Relaxed surfaces of RbNbAg2S4 (I222)

Miller indices refer to the conventional cell with roughly a = 7.3 Å, b = 6.6 Å, c = 8.6 Å. A slab's termination, or an adsorbate's site, needn't be the most stable one. Unless it was free, the lattice is the bulk crystal's, which may come from another functional.

A (100) slab (6 Ag, 3 Nb, 3 Rb and 12 S atoms), relaxed in r2SCAN with the first 8 atoms held:
24
Lattice="6.4397 0 0 0 8.6477 0 0 0 26.1825" pbc="T T F"
S 4.448 1.362 11.706
S 1.992 7.285 11.706
Nb 3.22 0 13.091
Ag 0 1.479 13.091
Rb 3.22 4.324 13.091
Ag 0 7.169 13.091
S 1.992 1.362 14.477
S 4.448 7.285 14.477
S 5.25 2.914 7.9
S 1.19 5.734 7.9
Rb 0 0 9.229
Nb 0 4.324 9.24
Ag 3.524 2.934 9.598
Ag 2.916 5.714 9.598
S 1.307 2.993 10.626
S 5.133 5.655 10.626
S 5.133 2.993 15.556
S 1.307 5.655 15.556
Ag 2.916 2.934 16.584
Ag 3.524 5.714 16.584
Nb 0 4.324 16.943
Rb 0 0 16.954
S 1.19 2.914 18.283
S 5.25 5.734 18.283
